Relaxed structures: Bi(0001) on KBr(110) (rock salt structure)

The metal film is strained to fit the substrate, and the learned potential PET-MAD placed it. DFT then relaxed the substrate's upper half and the film's two nearest planes, with the rest of the film rigid.

The interface (42 Bi, 16 Br and 16 K atoms), relaxed in r2SCAN+rVV10:
74
Lattice="4.6221 0 0 0 26.1465 0 0 0 31.3215" pbc="T T F"
Br 0.005 3.266 5.5
K 4.619 6.532 5.529
Br 0.005 9.803 5.5
K 4.619 13.068 5.529
Br 0.005 16.339 5.5
K 4.619 19.605 5.529
Br 0.005 22.876 5.5
K 4.619 26.142 5.529
Br 2.311 0 7.754
K 2.311 3.268 7.754
Br 2.311 6.537 7.754
K 2.311 9.805 7.754
Br 2.311 13.073 7.754
K 2.311 16.341 7.754
Br 2.311 19.61 7.754
K 2.311 22.878 7.754
Br 0 9.807 10.128
Br 0.004 16.338 10.143
K 0.017 -0.001 10.205
Br 4.608 3.273 10.167
K 0.035 6.531 10.192
K 0.002 13.073 10.213
K 4.603 19.617 10.231
Br 0 22.876 10.195
K 2.309 9.804 12.331
K 2.282 3.277 12.407
K 2.32 16.329 12.354
Br 2.34 0.017 12.496
Br 2.374 6.547 12.501
Br 2.313 13.066 12.549
K 2.312 22.873 12.452
Br 2.275 19.601 12.554
Bi 0.065 13.484 15.842
Bi 3.383 2.272 15.931
Bi 0.699 6.004 15.851
Bi 2.014 17.178 15.941
Bi 4.033 20.965 15.853
Bi 1.337 24.652 15.869
Bi 2.716 9.723 15.993
Bi 2.949 7.153 17.542
Bi 2.316 14.637 17.543
Bi 4.264 18.446 17.503
Bi 1.658 22.139 17.538
Bi 3.587 25.856 17.499
Bi 1.006 3.506 17.551
Bi 0.341 11.001 17.556
Bi 1.515 0.811 20.122
Bi 3.496 4.546 20.122
Bi 0.855 8.281 20.122
Bi 2.836 12.016 20.122
Bi 0.195 15.752 20.122
Bi 2.176 19.487 20.122
Bi 4.156 23.222 20.122
Bi 3.716 2.056 21.735
Bi 1.075 5.791 21.735
Bi 3.056 9.526 21.735
Bi 0.415 13.261 21.735
Bi 2.396 16.997 21.735
Bi 4.377 20.732 21.735
Bi 1.735 24.467 21.735
Bi 1.295 3.301 24.133
Bi 3.276 7.036 24.133
Bi 0.635 10.771 24.133
Bi 2.616 14.507 24.133
Bi 4.597 18.242 24.133
Bi 1.955 21.977 24.133
Bi 3.936 25.712 24.133
Bi 1.515 0.811 25.746
Bi 3.496 4.546 25.746
Bi 0.855 8.281 25.746
Bi 2.836 12.016 25.746
Bi 0.195 15.752 25.746
Bi 2.176 19.487 25.746
Bi 4.156 23.222 25.746

The substrate's slab alone (16 Br and 16 K atoms), relaxed in r2SCAN+rVV10:
32
Lattice="4.6221 0 0 0 26.1465 0 0 0 31.3215" pbc="T T F"
Br 0.005 3.266 5.5
K 4.619 6.532 5.529
Br 0.005 9.803 5.5
K 4.619 13.068 5.529
Br 0.005 16.339 5.5
K 4.619 19.605 5.529
Br 0.005 22.876 5.5
K 4.619 26.142 5.529
Br 2.311 0 7.754
K 2.311 3.268 7.754
Br 2.311 6.537 7.754
K 2.311 9.805 7.754
Br 2.311 13.073 7.754
K 2.311 16.341 7.754
Br 2.311 19.61 7.754
K 2.311 22.878 7.754
Br 0.002 3.269 10.122
Br 0.002 9.806 10.119
Br 4.621 16.341 10.12
Br 4.62 22.878 10.124
K 4.617 0 10.155
K 4.617 6.535 10.154
K 4.619 13.074 10.158
K 0 19.612 10.158
K 2.317 3.267 12.325
K 2.315 9.804 12.317
K 2.309 16.342 12.32
K 2.309 22.879 12.33
Br 2.304 0.002 12.401
Br 2.301 6.539 12.402
Br 2.307 13.072 12.412
Br 2.313 19.608 12.409

The substrate's slab alone (16 Br and 16 K atoms), relaxed in r2SCAN+rVV10:
32
Lattice="4.6221 0 0 0 26.1465 0 0 0 31.3215" pbc="T T F"
Br 0.005 3.266 5.5
K 4.619 6.532 5.529
Br 0.005 9.803 5.5
K 4.619 13.068 5.529
Br 0.005 16.339 5.5
K 4.619 19.605 5.529
Br 0.005 22.876 5.5
K 4.619 26.142 5.529
Br 2.311 0 7.754
K 2.311 3.268 7.754
Br 2.311 6.537 7.754
K 2.311 9.805 7.754
Br 2.311 13.073 7.754
K 2.311 16.341 7.754
Br 2.311 19.61 7.754
K 2.311 22.878 7.754
K 0 0 10.065
Br 0 3.268 10.065
K 0 6.537 10.065
Br 0 9.805 10.065
K 0 13.073 10.065
Br 0 16.341 10.065
K 0 19.61 10.065
Br 0 22.878 10.065
K 2.309 3.263 12.29
Br 2.309 6.531 12.313
K 2.309 9.8 12.29
Br 2.309 13.068 12.313
K 2.309 16.336 12.29
Br 2.309 19.605 12.313
K 2.309 22.873 12.29
Br 2.309 26.141 12.313

The strained film alone (42 Bi atoms), relaxed in r2SCAN+rVV10:
42
Lattice="4.6221 0 0 0 26.1465 0 0 0 31.3215" pbc="T T F"
Bi 3.228 2.321 14.295
Bi 0.587 6.057 14.295
Bi 2.568 9.792 14.295
Bi 4.549 13.527 14.295
Bi 1.908 17.262 14.295
Bi 3.889 20.997 14.295
Bi 1.247 24.733 14.295
Bi 0.856 3.53 15.928
Bi 2.837 7.265 15.928
Bi 0.196 11.001 15.928
Bi 2.177 14.736 15.928
Bi 4.158 18.471 15.928
Bi 1.516 22.206 15.928
Bi 3.497 25.942 15.928
Bi 1.392 0.858 18.503
Bi 3.373 4.593 18.503
Bi 0.731 8.328 18.503
Bi 2.712 12.063 18.503
Bi 0.071 15.798 18.503
Bi 2.052 19.534 18.503
Bi 4.033 23.269 18.503
Bi 3.593 2.103 20.116
Bi 0.951 5.838 20.116
Bi 2.932 9.573 20.116
Bi 0.291 13.308 20.116
Bi 2.272 17.044 20.116
Bi 4.253 20.779 20.116
Bi 1.612 24.514 20.116
Bi 1.172 3.348 22.514
Bi 3.152 7.083 22.514
Bi 0.511 10.818 22.514
Bi 2.492 14.553 22.514
Bi 4.473 18.288 22.514
Bi 1.832 22.024 22.514
Bi 3.813 25.759 22.514
Bi 1.392 0.858 24.127
Bi 3.373 4.593 24.127
Bi 0.731 8.328 24.127
Bi 2.712 12.063 24.127
Bi 0.071 15.798 24.127
Bi 2.052 19.534 24.127
Bi 4.033 23.269 24.127
